Relaxed structures from a DFT study of the intrinsic stacking fault on (111) in a random diamond-cubic Si0.333Ge0.667 alloy

They can include metastable forms and reference structures, such as a clean host or a free molecule. Learned potentials proposed many of the starting structures, and made any amorphous part.

The alloy (Ge96Si48), relaxed in r2SCAN:
144
Lattice="11.8608 -6.8479 0 0 13.6957 0 0 -2.2826 19.4056" pbc="T T T"
Si 9.884 -5.686 0.403
Ge 3.943 -2.28 0.377
Ge 7.947 -2.304 0.383
Ge 11.852 -2.31 0.428
Ge 5.937 1.146 0.411
Si 1.957 1.174 0.386
Si 9.899 1.177 0.402
Ge 3.914 4.584 0.371
Ge 7.959 4.558 0.438
Si 11.83 4.557 0.408
Ge 1.988 7.977 0.378
Ge 5.915 7.968 0.411
Ge 9.873 -5.741 2.811
Ge 3.955 -2.3 2.811
Ge 7.953 -2.29 2.832
Si 11.855 -2.248 2.847
Ge 9.86 1.138 2.817
Ge 1.97 1.159 2.79
Ge 5.97 1.175 2.847
Ge 3.922 4.604 2.821
Si 7.94 4.555 2.84
Si 11.82 4.57 2.775
Ge 1.968 7.962 2.827
Si 5.941 7.976 2.818
Ge 11.845 -4.527 3.638
Ge 1.93 -1.16 3.588
Ge 5.949 -1.144 3.634
Si 9.913 -1.141 3.632
Ge 3.962 2.3 3.633
Si 7.922 2.325 3.629
Ge 11.851 2.321 3.613
Si 1.94 5.701 3.643
Ge 5.965 5.709 3.614
Si 9.886 5.67 3.588
Ge 3.984 9.09 3.635
Ge 7.877 -4.595 3.662
Si 11.854 -4.544 6.036
Ge 1.971 -1.17 6.038
Si 9.902 -1.147 5.997
Ge 7.882 2.306 6.038
Si 1.989 5.72 6.007
Ge 9.874 5.721 5.998
Si 7.874 -4.562 6.072
Ge 5.95 -1.205 6.072
Ge 3.979 2.301 6.075
Ge 5.9 5.694 6.068
Ge 3.97 9.109 6.088
Ge 0.022 9.152 6.062
Ge 11.855 -6.808 6.829
Ge 9.867 -3.422 6.808
Ge 7.949 -0.017 6.829
Ge 1.954 3.457 6.819
Ge 0.007 6.821 6.81
Si 3.917 6.818 6.826
Si 1.997 10.265 6.849
Si 5.95 -3.462 6.895
Ge 3.967 -0.017 6.856
Si 5.932 3.436 6.905
Ge 9.877 3.443 6.896
Ge 7.894 6.873 6.879
Ge 3.971 6.799 9.227
Ge 2.005 10.287 9.247
Ge 11.811 -6.827 9.275
Ge 9.86 -3.463 9.268
Si 5.916 -3.433 9.261
Ge 3.966 -0.036 9.297
Ge 7.916 0.005 9.277
Ge 11.85 0.008 9.261
Ge 2.022 3.449 9.262
Si 5.952 3.468 9.282
Si 9.836 3.457 9.298
Si 7.929 6.825 9.287
Si 9.835 -5.731 10.068
Si 3.989 -2.315 10.067
Ge 7.866 -2.3 10.114
Ge 11.859 -2.295 10.084
Ge 1.968 1.144 10.076
Ge 5.938 1.192 10.097
Ge 9.879 1.191 10.114
Si 3.998 4.557 10.074
Si 7.901 4.586 10.088
Ge 11.831 4.552 10.067
Ge 2.003 7.977 10.069
Ge 5.958 7.983 10.054
Ge 9.828 -5.736 12.489
Ge 4.007 -2.3 12.492
Si 7.875 -2.291 12.539
Si 9.869 1.147 12.534
Ge 1.982 1.187 12.531
Si 5.961 1.164 12.519
Ge 0 4.548 12.537
Ge 11.857 4.547 12.529
Ge 3.939 4.588 12.509
Si 7.904 4.586 12.485
Ge 2.008 7.968 12.531
Ge 5.933 7.977 12.535
Ge 11.85 -6.839 13.327
Si 5.965 -3.433 13.319
Ge 9.839 -3.431 13.324
Ge 3.999 0.026 13.303
Ge 7.908 -0.004 13.332
Ge 11.833 0.016 13.334
Si 1.98 3.448 13.339
Ge 5.96 3.433 13.307
Si 7.891 6.801 13.313
Ge 9.836 3.413 13.356
Si 3.963 6.848 13.363
Ge 2.003 10.267 13.362
Ge 5.931 -3.463 15.741
Ge 7.88 6.814 15.746
Ge 11.852 -6.869 15.782
Ge 9.906 -3.414 15.784
Ge 3.96 -0.005 15.763
Si 7.923 0.007 15.761
Si 9.849 3.423 15.787
Ge 1.966 3.46 15.764
Ge 5.97 3.452 15.774
Ge 0.018 6.855 15.797
Si 3.948 6.888 15.756
Si 1.964 10.228 15.78
Si 5.908 7.959 16.537
Ge 9.868 -5.72 16.623
Ge 3.919 -2.316 16.564
Ge 7.904 -2.253 16.566
Ge 5.968 1.135 16.57
Ge 1.971 1.151 16.612
Ge 9.862 1.156 16.614
Ge 11.849 4.507 16.574
Si 0 4.58 16.577
Ge 3.967 4.624 16.59
Si 7.941 4.556 16.58
Si 2 7.998 16.554
Ge 5.932 7.982 18.944
Si 9.898 -5.748 19.027
Ge 3.92 -2.252 19.008
Ge 7.949 -2.259 19.006
Ge 11.832 -2.286 18.98
Si 1.958 1.124 19.015
Si 9.909 1.131 19.029
Ge 5.946 1.161 19.01
Si 3.95 4.571 18.989
Ge 7.945 4.575 18.987
Ge 11.848 4.562 19.033
Ge 1.938 8.005 18.965

The alloy (Ge96Si48), relaxed in r2SCAN:
144
Lattice="11.8608 -6.8479 0 0 13.6957 0 1.9768 1.1413 19.4069" pbc="T T T"
Ge 7.947 -2.307 0.382
Ge 11.852 -2.312 0.428
Ge 5.934 1.142 0.414
Si 1.958 1.172 0.388
Si 9.897 1.174 0.397
Ge 3.911 4.584 0.376
Ge 7.958 4.556 0.433
Si 11.827 4.555 0.407
Ge 1.987 7.975 0.379
Ge 5.911 7.965 0.407
Si 9.884 8.007 0.396
Ge 3.939 11.416 0.381
Ge 7.953 -2.291 2.83
Si 11.855 -2.248 2.846
Ge 9.861 1.137 2.813
Ge 1.971 1.159 2.791
Ge 5.969 1.174 2.849
Ge 3.922 4.606 2.826
Si 7.941 4.554 2.837
Si 11.819 4.569 2.775
Ge 1.969 7.961 2.83
Si 5.939 7.974 2.815
Ge 9.873 7.953 2.806
Ge 3.953 11.397 2.813
Ge 11.845 -4.526 3.634
Ge 5.95 -1.143 3.632
Si 9.913 -1.14 3.628
Ge 3.962 2.302 3.635
Si 7.924 2.325 3.626
Ge 11.852 2.322 3.613
Si 1.94 5.701 3.648
Ge 5.968 5.71 3.616
Si 9.885 5.672 3.589
Ge 3.985 9.092 3.634
Ge 1.93 12.537 3.589
Ge 7.877 9.099 3.658
Si 11.855 -4.541 6.033
Si 9.902 -1.144 5.992
Ge 7.887 2.306 6.035
Si 1.989 5.721 6.013
Ge 9.874 5.724 6.001
Ge 1.972 12.529 6.038
Ge 5.952 -1.202 6.068
Ge 3.979 2.305 6.078
Ge 11.885 2.307 6.063
Ge 5.906 5.696 6.072
Ge 3.973 9.113 6.087
Si 7.875 9.134 6.068
Ge 9.865 -3.419 6.799
Ge 7.949 -0.018 6.829
Ge 11.866 -0.027 6.81
Ge 1.951 3.456 6.829
Si 3.92 6.821 6.823
Ge 11.855 6.891 6.825
Ge 3.969 -0.016 6.853
Si 5.937 3.433 6.902
Ge 9.879 3.443 6.896
Ge 7.897 6.876 6.891
Si 5.953 10.237 6.891
Si 1.999 10.268 6.85
Ge 3.973 6.804 9.222
Ge 2.007 10.29 9.25
Ge 9.857 -3.461 9.256
Ge 3.967 -0.039 9.293
Ge 7.914 0.001 9.278
Ge 11.844 0.006 9.259
Ge 2.017 3.442 9.277
Si 5.956 3.461 9.277
Si 9.837 3.455 9.299
Si 7.933 6.83 9.304
Ge 11.812 6.871 9.269
Si 5.92 10.267 9.255
Ge 7.868 -2.305 10.121
Ge 11.847 -2.296 10.087
Ge 1.971 1.129 10.084
Ge 5.936 1.184 10.104
Ge 9.874 1.189 10.118
Si 4.004 4.557 10.054
Si 7.902 4.582 10.086
Ge 11.83 4.559 10.063
Ge 1.998 7.976 10.058
Ge 5.956 7.996 10.056
Si 9.847 7.975 10.071
Si 3.997 11.38 10.067
Ge 11.798 -2.299 12.54
Ge 1.993 1.135 12.539
Si 5.98 1.131 12.53
Si 9.841 1.129 12.541
Ge 3.973 4.597 12.477
Si 7.911 4.561 12.48
Ge 11.85 4.555 12.525
Ge 1.99 7.961 12.517
Ge 5.905 8.019 12.536
Ge 9.865 8.026 12.491
Ge 4.016 11.395 12.492
Si 7.893 -2.28 12.555
Si 9.825 -3.412 13.329
Ge 4.013 0.003 13.347
Si 7.908 -0.018 13.295
Ge 11.818 0.012 13.33
Ge 1.976 3.445 13.328
Ge 5.966 3.413 13.299
Ge 9.844 3.402 13.346
Ge 7.899 6.82 13.312
Si 3.956 6.852 13.329
Ge 2.003 10.268 13.331
Ge 11.844 6.856 13.376
Si 5.968 10.29 13.366
Ge 7.905 -0.039 15.729
Ge 9.848 -3.449 15.757
Si 3.945 -0.049 15.77
Ge 11.885 0.02 15.788
Ge 1.978 3.406 15.783
Ge 5.935 3.421 15.762
Si 9.889 3.432 15.769
Si 11.831 6.849 15.798
Ge 3.939 6.874 15.756
Ge 7.941 6.865 15.776
Ge 2.006 10.277 15.794
Si 5.926 10.316 15.76
Si 7.88 -2.306 16.547
Ge 11.847 -2.292 16.619
Ge 1.972 1.084 16.573
Ge 5.896 1.108 16.561
Ge 9.876 1.171 16.566
Ge 3.951 4.575 16.62
Ge 7.939 4.556 16.583
Ge 11.841 4.576 16.607
Si 1.982 8.005 16.578
Ge 5.939 8.045 16.584
Si 9.914 7.98 16.573
Si 3.98 11.423 16.558
Ge 7.906 -2.287 18.951
Si 11.876 -2.324 19.023
Ge 1.967 1.137 19.033
Ge 5.896 1.17 19.007
Ge 9.922 1.162 19.007
Si 3.937 4.547 19.021
Ge 7.919 4.582 19.021
Si 11.886 4.552 19.024
Ge 1.949 7.985 18.981
Si 5.923 7.994 18.985
Ge 9.919 7.999 18.982
Ge 3.914 11.429 18.969

The alloy (Ge96Si48), relaxed in r2SCAN:
144
Lattice="11.8608 -6.8479 0 0 13.6957 0 -1.9768 1.1413 19.4057" pbc="T T T"
Si 9.885 -5.686 0.402
Ge 7.95 -2.306 0.384
Ge 5.939 1.141 0.408
Si 1.959 1.172 0.385
Si 9.899 1.174 0.405
Ge -0.007 4.538 0.435
Ge 3.915 4.582 0.369
Ge 7.961 4.557 0.437
Ge 1.988 7.974 0.381
Ge 5.918 7.963 0.405
Si -0.03 11.403 0.409
Ge 3.942 11.412 0.377
Ge 7.954 -2.29 2.832
Ge 9.86 1.136 2.818
Ge 1.971 1.159 2.788
Ge 5.971 1.174 2.845
Ge 3.923 4.604 2.82
Si 7.941 4.556 2.841
Ge 1.968 7.96 2.83
Si 5.942 7.974 2.814
Ge 9.872 7.955 2.81
Si -0.04 11.417 2.775
Ge 3.955 11.395 2.81
Si -0.005 4.6 2.852
Ge 5.949 -1.142 3.63
Si 9.912 -1.14 3.635
Ge -0.016 2.321 3.637
Ge 3.961 2.301 3.633
Si 7.923 2.326 3.627
Si 1.942 5.7 3.647
Ge 5.964 5.711 3.618
Si 9.886 5.672 3.588
Ge 3.984 9.089 3.632
Ge -0.011 9.171 3.612
Ge 1.93 12.537 3.586
Ge 7.875 9.101 3.663
Si 9.899 -1.145 5.999
Si -0.007 2.304 6.036
Ge 7.885 2.308 6.035
Si 1.99 5.72 6.012
Ge 9.874 5.723 5.998
Ge 1.97 12.529 6.035
Ge 5.949 -1.2 6.066
Ge 3.976 2.303 6.077
Ge 5.898 5.697 6.076
Ge 3.968 9.111 6.085
Si 7.871 9.136 6.074
Ge 0.021 9.156 6.06
Ge 9.867 -3.422 6.808
Ge -0.006 0.04 6.828
Ge 7.946 -0.015 6.831
Ge 1.951 3.456 6.83
Ge 0.007 6.823 6.801
Si 3.914 6.823 6.837
Si 1.997 10.267 6.844
Ge 3.966 -0.017 6.853
Si 5.934 3.434 6.899
Ge 9.878 3.444 6.899
Ge 7.897 6.873 6.883
Si 5.946 10.239 6.889
Ge 3.966 6.807 9.242
Ge -0.01 6.86 9.246
Ge 2.006 10.291 9.24
Ge 9.861 -3.464 9.269
Ge 3.964 -0.04 9.293
Ge 7.911 0.005 9.28
Ge 2.019 3.444 9.278
Si 5.956 3.46 9.272
Si 9.839 3.455 9.304
Si 7.936 6.823 9.293
Si 5.911 10.269 9.252
Ge -0.046 13.714 9.273
Ge 5.966 7.993 10.039
Ge 7.862 -2.305 10.105
Ge 1.97 1.131 10.086
Ge 5.929 1.188 10.106
Ge 9.882 1.185 10.108
Ge -0.008 4.566 10.085
Si 4.008 4.551 10.056
Si 7.899 4.58 10.089
Ge 1.988 7.99 10.08
Si 9.845 7.963 10.074
Ge -0.023 11.402 10.069
Si 3.985 11.38 10.076
Ge 3.97 -2.29 12.51
Si 7.861 -2.294 12.527
Ge 2.014 1.125 12.543
Si 5.927 1.13 12.533
Si 9.887 1.124 12.527
Si 7.907 4.546 12.485
Ge -0.026 4.617 12.538
Ge 3.982 4.569 12.478
Ge 1.933 8.023 12.55
Ge 5.941 8.027 12.508
Ge 9.876 7.977 12.495
Ge 0.026 11.384 12.533
Si 5.948 -3.407 13.328
Ge 9.834 -3.409 13.32
Si 3.999 -0.003 13.306
Ge 7.907 -0.015 13.298
Ge 1.977 3.445 13.324
Ge 5.968 3.402 13.34
Ge 9.859 3.395 13.316
Si -0.041 6.886 13.338
Ge 3.95 6.869 13.322
Ge 7.898 6.8 13.354
Si 1.995 10.288 13.367
Ge 0.006 13.684 13.367
Ge 3.96 -0.039 15.732
Ge 9.871 -3.45 15.778
Ge 7.938 0.012 15.769
Ge 1.979 3.426 15.778
Si 5.953 3.431 15.765
Ge 9.899 3.426 15.786
Si 7.882 6.834 15.783
Ge -0.023 6.886 15.765
Ge 3.989 6.872 15.782
Ge 5.907 10.249 15.755
Si 1.974 10.32 15.759
Si -0.021 13.65 15.783
Si 3.933 11.388 16.543
Ge 7.896 -2.29 16.627
Ge 1.942 1.106 16.557
Ge 5.933 1.169 16.559
Si 9.881 1.159 16.583
Ge -0.014 4.577 16.615
Ge 3.995 4.557 16.573
Ge 7.889 4.575 16.621
Ge 9.869 7.929 16.579
Ge 1.984 8.05 16.587
Si 5.97 7.979 16.566
Si 0.019 11.419 16.551
Ge 3.956 11.406 18.947
Si 7.926 -2.322 19.029
Ge 9.854 1.138 18.985
Ge 1.944 1.168 19.003
Ge 5.975 1.161 19.002
Si -0.021 4.548 19.017
Ge 3.972 4.582 19.013
Si 7.935 4.552 19.033
Si 1.971 7.995 18.986
Ge 5.973 7.998 18.977
Ge 9.871 7.985 19.037
Ge -0.041 11.425 18.964

The alloy (Ge96Si48), relaxed in r2SCAN:
144
Lattice="11.8608 -6.8479 0 0 13.6957 0 1.9768 1.1413 19.406" pbc="T T T"
Ge 7.952 -2.307 0.394
Ge 11.854 -2.307 0.435
Ge 5.939 1.145 0.425
Si 1.962 1.173 0.394
Si 9.902 1.178 0.396
Ge 3.911 4.58 0.381
Ge 7.957 4.551 0.438
Si 11.829 4.557 0.419
Ge 1.986 7.973 0.39
Ge 5.908 7.96 0.419
Si 9.879 8.009 0.393
Ge 3.936 11.416 0.379
Ge 7.955 -2.292 2.841
Ge 9.862 1.137 2.814
Ge 1.972 1.157 2.797
Ge 3.921 4.602 2.831
Si 7.94 4.552 2.841
Si 11.819 4.57 2.784
Ge 1.966 7.961 2.838
Si 5.937 7.972 2.826
Ge 9.869 7.953 2.804
Ge 3.948 11.397 2.814
Si 11.855 -2.246 2.851
Ge 5.971 1.176 2.858
Ge 11.841 -4.528 3.634
Ge 5.947 -1.145 3.633
Si 9.914 -1.138 3.636
Ge 3.961 2.299 3.644
Si 7.925 2.324 3.631
Ge 11.849 2.322 3.62
Ge 5.965 5.706 3.622
Si 9.881 5.671 3.591
Ge 3.981 9.091 3.638
Ge 1.927 12.537 3.598
Si 1.939 5.699 3.652
Ge 7.875 9.097 3.668
Si 11.852 -4.543 6.032
Si 9.903 -1.144 6.001
Ge 7.885 2.305 6.04
Si 1.989 5.719 6.016
Ge 9.87 5.724 6.001
Ge 1.969 12.528 6.048
Ge 5.949 -1.202 6.07
Ge 3.978 2.3 6.087
Ge 11.882 2.306 6.068
Ge 5.902 5.692 6.079
Ge 3.968 9.112 6.092
Si 7.874 9.134 6.078
Ge 9.869 -3.418 6.811
Ge 7.949 -0.017 6.832
Ge 11.87 -0.025 6.816
Ge 1.95 3.454 6.827
Si 3.919 6.821 6.831
Ge 11.85 6.891 6.829
Ge 3.968 -0.019 6.864
Si 5.936 3.432 6.911
Ge 9.877 3.445 6.9
Ge 7.894 6.874 6.894
Si 5.949 10.238 6.893
Si 1.997 10.267 6.857
Ge 3.975 6.803 9.232
Ge 9.863 -3.457 9.272
Ge 3.968 -0.043 9.305
Ge 7.916 0.003 9.28
Ge 11.855 0.011 9.267
Ge 2.019 3.44 9.272
Si 5.956 3.458 9.288
Si 9.836 3.458 9.303
Si 7.928 6.829 9.306
Ge 11.807 6.872 9.273
Ge 2.006 10.289 9.256
Si 5.916 10.27 9.256
Ge 7.866 -2.302 10.109
Ge 11.862 -2.29 10.088
Ge 1.967 1.128 10.076
Ge 5.938 1.181 10.108
Ge 9.879 1.19 10.109
Si 3.999 4.552 10.055
Si 7.901 4.583 10.096
Ge 11.829 4.56 10.062
Ge 2.006 7.98 10.074
Ge 5.956 8 10.056
Si 9.837 7.973 10.074
Si 3.989 11.376 10.078
Si 7.877 -2.286 12.518
Ge 11.879 -2.25 12.525
Ge 1.977 1.129 12.511
Si 5.955 1.104 12.514
Si 9.869 1.146 12.51
Ge 3.947 4.573 12.459
Si 7.901 4.555 12.473
Ge 11.848 4.564 12.505
Ge 2.02 7.979 12.522
Ge 5.933 8.032 12.518
Ge 9.831 8.017 12.476
Ge 3.999 11.382 12.491
Ge 11.845 -4.561 13.318
Si 5.955 -1.143 13.29
Ge 9.843 -1.125 13.293
Ge 3.993 2.264 13.29
Ge 7.905 2.286 13.307
Ge 11.843 2.255 13.303
Si 1.997 5.708 13.309
Ge 5.955 5.705 13.288
Ge 9.84 5.707 13.333
Si 7.893 9.18 13.305
Ge 1.995 12.528 13.344
Si 3.964 9.133 13.359
Ge 5.92 -1.182 15.724
Ge 3.959 2.279 15.746
Si 7.921 2.301 15.735
Ge 1.979 5.741 15.732
Ge 7.93 9.141 15.73
Si 3.923 9.153 15.749
Ge 11.834 -4.605 15.774
Ge 9.843 -1.153 15.762
Ge 11.884 2.285 15.76
Ge 5.938 5.715 15.752
Si 9.897 5.73 15.763
Si 2.004 12.521 15.765
Si 7.893 -2.298 16.547
Ge 5.971 1.147 16.545
Si 1.998 8.013 16.543
Si 3.924 11.393 16.534
Ge 11.858 -2.289 16.6
Ge 1.986 1.088 16.57
Ge 9.866 1.16 16.556
Ge 3.948 4.569 16.602
Ge 7.949 4.565 16.551
Ge 11.873 4.601 16.589
Ge 5.902 8.029 16.568
Si 9.867 7.956 16.555
Ge 7.908 -2.291 18.963
Si 11.883 -2.319 19.023
Ge 1.969 1.139 19.042
Ge 5.905 1.174 19.007
Ge 9.924 1.162 19.012
Si 3.932 4.545 19.022
Ge 7.919 4.58 19.011
Si 11.892 4.559 19.024
Ge 1.953 7.988 18.97
Si 5.919 7.99 18.989
Ge 9.91 7.992 18.981
Ge 3.906 11.423 18.965

The alloy (Ge96Si48), relaxed in r2SCAN:
144
Lattice="11.8608 -6.8479 0 0 13.6957 0 -1.9768 1.1413 19.406" pbc="T T T"
Si 9.876 -5.684 0.401
Ge 7.952 -2.308 0.394
Ge 5.944 1.14 0.406
Si 1.956 1.174 0.388
Si 9.899 1.176 0.42
Ge -0.01 4.538 0.433
Ge 3.91 4.58 0.388
Ge 7.959 4.557 0.424
Ge 1.988 7.974 0.377
Ge 5.912 7.964 0.422
Si -0.035 11.408 0.425
Ge 3.94 11.413 0.384
Ge 7.955 -2.292 2.842
Ge 9.861 1.137 2.831
Ge 1.971 1.157 2.793
Ge 5.974 1.174 2.844
Ge 3.922 4.601 2.835
Si 7.942 4.555 2.832
Ge 1.969 7.96 2.83
Si 5.94 7.974 2.828
Ge 9.869 7.954 2.81
Si -0.041 11.42 2.788
Ge 3.954 11.394 2.817
Si -0.005 4.6 2.851
Ge 5.95 -1.143 3.633
Si 9.916 -1.142 3.64
Ge -0.017 2.319 3.637
Ge 3.964 2.296 3.638
Si 7.923 2.327 3.629
Ge 5.969 5.707 3.621
Si 9.883 5.672 3.591
Ge 3.984 9.089 3.64
Ge -0.007 9.17 3.619
Ge 1.932 12.537 3.598
Si 1.94 5.7 3.651
Ge 7.878 9.099 3.672
Si 9.904 -1.146 6.004
Si -0.008 2.304 6.035
Ge 7.884 2.307 6.038
Si 1.988 5.72 6.016
Ge 9.871 5.724 6
Ge 1.971 12.528 6.048
Ge 5.951 -1.201 6.069
Ge 3.979 2.298 6.082
Ge 5.903 5.693 6.078
Ge 3.969 9.111 6.093
Si 7.874 9.135 6.081
Ge 0.025 9.154 6.067
Ge 9.868 -3.42 6.814
Ge -0.011 0.042 6.831
Ge 7.948 -0.016 6.83
Ge 1.951 3.454 6.828
Ge 0.008 6.824 6.816
Si 3.916 6.82 6.832
Ge 3.968 -0.019 6.865
Si 5.933 3.432 6.91
Ge 9.877 3.445 6.896
Ge 7.894 6.873 6.893
Si 5.948 10.239 6.893
Si 1.997 10.267 6.858
Ge 3.969 6.803 9.234
Ge 9.86 -3.459 9.275
Ge 3.967 -0.042 9.306
Ge 7.914 0.004 9.278
Ge 2.017 3.44 9.275
Si 5.952 3.458 9.286
Si 9.834 3.457 9.298
Si 7.926 6.827 9.303
Ge -0.008 6.861 9.266
Ge 2.003 10.289 9.256
Si 5.913 10.272 9.256
Ge -0.057 13.718 9.276
Ge 5.955 7.999 10.047
Ge 7.866 -2.3 10.111
Ge 1.966 1.126 10.079
Ge 5.939 1.182 10.106
Ge 9.879 1.191 10.106
Ge -0.002 4.56 10.085
Si 4 4.553 10.06
Si 7.899 4.58 10.089
Ge 2.003 7.983 10.081
Si 9.834 7.971 10.077
Ge -0.033 11.405 10.063
Si 3.987 11.377 10.079
Si 7.877 -2.284 12.521
Ge 1.978 1.127 12.515
Si 5.961 1.105 12.513
Si 9.869 1.149 12.505
Ge 0.014 4.602 12.52
Ge 3.953 4.575 12.467
Si 7.903 4.55 12.465
Ge 2.018 7.981 12.533
Ge 5.935 8.029 12.504
Ge 9.828 8.015 12.481
Ge -0.016 11.406 12.506
Ge 3.999 11.382 12.492
Si 7.888 -4.514 13.3
Si 5.957 -1.141 13.287
Ge 9.841 -1.117 13.294
Ge -0.018 2.291 13.309
Ge 3.998 2.261 13.287
Ge 7.91 2.288 13.313
Si 1.995 5.707 13.305
Ge 5.969 5.707 13.289
Ge 9.835 5.699 13.33
Ge -0.025 9.099 13.32
Ge 1.991 12.523 13.349
Si 3.973 9.13 13.354
Ge 5.896 -1.162 15.718
Ge 3.973 2.276 15.743
Si 7.941 2.287 15.745
Ge 1.98 5.721 15.724
Si 3.976 9.15 15.742
Ge 7.879 9.114 15.722
Ge 9.86 -1.096 15.764
Ge -0.015 2.265 15.76
Ge 5.966 5.738 15.758
Si 9.906 5.678 15.757
Ge -0.033 9.158 15.785
Si 1.971 12.496 15.775
Ge 5.983 1.148 16.544
Si 5.904 8.017 16.541
Si -0.009 11.443 16.54
Si 3.928 11.387 16.524
Ge 7.893 -2.293 16.601
Ge 1.986 1.088 16.55
Si 9.853 1.173 16.562
Ge 7.957 4.546 16.602
Ge -0.011 4.574 16.596
Ge 3.969 4.578 16.558
Ge 9.86 7.937 16.568
Ge 2.005 8.027 16.573
Si 7.923 -2.323 19.024
Ge 9.847 1.142 18.985
Ge 1.944 1.169 19.01
Ge 5.985 1.157 19.004
Si -0.02 4.549 19.018
Si 7.943 4.548 19.034
Ge 3.961 4.584 19.013
Si 1.976 7.987 18.991
Ge 5.959 8.004 18.971
Ge 9.864 7.987 19.04
Ge -0.05 11.434 18.97
Ge 3.958 11.404 18.95

The alloy (Ge96Si48), relaxed in r2SCAN:
144
Lattice="11.8608 -6.8479 0 0 13.6957 0 0 -2.2826 19.4058" pbc="T T T"
Si 9.88 -5.685 0.409
Ge 3.94 -2.276 0.384
Ge 7.949 -2.308 0.395
Ge 11.85 -2.313 0.425
Ge 5.937 1.143 0.407
Si 1.959 1.172 0.398
Si 9.898 1.175 0.406
Ge 3.913 4.574 0.385
Ge 7.958 4.554 0.444
Si 11.83 4.564 0.407
Ge 1.988 7.974 0.389
Ge 5.915 7.965 0.415
Ge 9.871 -5.74 2.816
Ge 3.952 -2.296 2.818
Ge 7.954 -2.291 2.842
Si 11.855 -2.248 2.845
Ge 9.861 1.137 2.82
Ge 1.972 1.157 2.799
Ge 5.97 1.176 2.845
Ge 3.922 4.6 2.833
Si 7.94 4.556 2.845
Si 11.822 4.576 2.777
Ge 1.967 7.962 2.837
Si 5.941 7.977 2.823
Ge 11.844 -4.525 3.638
Ge 1.929 -1.157 3.6
Ge 5.949 -1.14 3.634
Si 9.915 -1.139 3.636
Ge 3.963 2.298 3.643
Si 7.922 2.326 3.63
Ge 11.85 2.327 3.615
Si 1.939 5.7 3.648
Ge 5.966 5.711 3.622
Si 9.885 5.673 3.592
Ge 3.984 9.094 3.638
Ge 7.876 -4.595 3.672
Si 11.854 -4.542 6.036
Ge 1.97 -1.167 6.05
Si 9.903 -1.145 6.001
Ge 7.883 2.306 6.039
Si 1.988 5.72 6.013
Ge 9.872 5.724 6.001
Si 7.874 -4.56 6.082
Ge 5.95 -1.2 6.071
Ge 3.979 2.299 6.085
Ge 5.902 5.696 6.078
Ge 3.969 9.113 6.092
Ge 0.022 9.156 6.064
Ge 11.851 -6.805 6.832
Ge 9.869 -3.42 6.813
Ge 7.949 -0.018 6.833
Ge 1.953 3.454 6.826
Ge 0.009 6.823 6.813
Si 3.917 6.819 6.83
Si 5.949 -3.457 6.895
Ge 3.968 -0.021 6.868
Si 5.934 3.433 6.908
Ge 9.877 3.444 6.896
Ge 7.896 6.872 6.894
Si 1.996 10.266 6.858
Ge 3.971 6.799 9.232
Ge 11.806 -6.827 9.276
Ge 9.862 -3.461 9.274
Si 5.914 -3.427 9.259
Ge 3.968 -0.044 9.31
Ge 7.914 0.001 9.282
Ge 11.853 0.009 9.264
Ge 2.02 3.439 9.27
Si 5.953 3.458 9.284
Si 9.835 3.455 9.297
Si 7.928 6.825 9.305
Ge 2.003 10.285 9.257
Ge 5.955 7.996 10.049
Si 9.837 -5.725 10.079
Si 3.986 -2.322 10.082
Ge 7.867 -2.304 10.112
Ge 1.966 1.13 10.076
Ge 5.938 1.185 10.108
Ge 9.878 1.191 10.105
Ge 0.001 4.556 10.084
Si 4 4.551 10.061
Si 7.9 4.579 10.088
Ge 11.827 4.557 10.064
Ge 2.004 7.977 10.075
Ge 9.829 -5.68 12.483
Ge 3.996 -2.315 12.497
Si 7.88 -2.285 12.521
Ge 1.976 1.135 12.51
Si 5.96 1.113 12.515
Si 9.87 1.149 12.505
Si 7.901 4.549 12.463
Ge 0.019 4.599 12.518
Ge 3.95 4.572 12.469
Ge 11.843 4.56 12.508
Ge 2.018 7.973 12.524
Ge 5.933 8.026 12.507
Ge 11.844 -4.558 13.323
Si 7.888 -4.519 13.303
Ge 1.987 -1.161 13.337
Si 5.957 -1.134 13.274
Ge 9.848 -1.118 13.284
Ge 11.841 2.249 13.309
Ge 3.993 2.262 13.299
Ge 7.913 2.289 13.321
Si 1.996 5.704 13.315
Ge 5.964 5.701 13.29
Ge 9.83 5.701 13.33
Si 3.966 9.123 13.354
Ge 7.871 -4.592 15.725
Ge 5.928 -1.131 15.697
Ge 9.899 -1.139 15.749
Ge 1.96 5.723 15.742
Si 3.946 9.094 15.743
Ge 11.844 -4.555 15.782
Si 1.966 -1.15 15.753
Ge 3.96 2.287 15.76
Si 7.937 2.33 15.757
Ge 5.973 5.715 15.76
Si 9.857 5.681 15.758
Ge 0.027 9.124 15.767
Ge 3.925 -2.306 16.528
Ge 5.982 1.173 16.547
Si 1.997 7.999 16.543
Si 5.898 7.995 16.528
Ge 9.86 -5.756 16.595
Ge 7.906 -2.292 16.552
Si 11.858 -2.275 16.556
Ge 1.978 1.104 16.594
Ge 9.874 1.163 16.611
Ge 3.962 4.582 16.591
Si 7.941 4.559 16.556
Ge 11.852 4.594 16.554
Si 9.895 -5.751 19.021
Ge 3.918 -2.251 18.996
Ge 7.95 -2.267 19.007
Ge 11.832 -2.282 18.979
Si 1.959 1.116 19.018
Si 9.912 1.131 19.038
Ge 5.948 1.16 19.007
Si 3.948 4.561 19.003
Ge 7.946 4.57 18.984
Ge 11.847 4.576 19.033
Ge 1.937 8.003 18.97
Ge 5.93 7.986 18.951
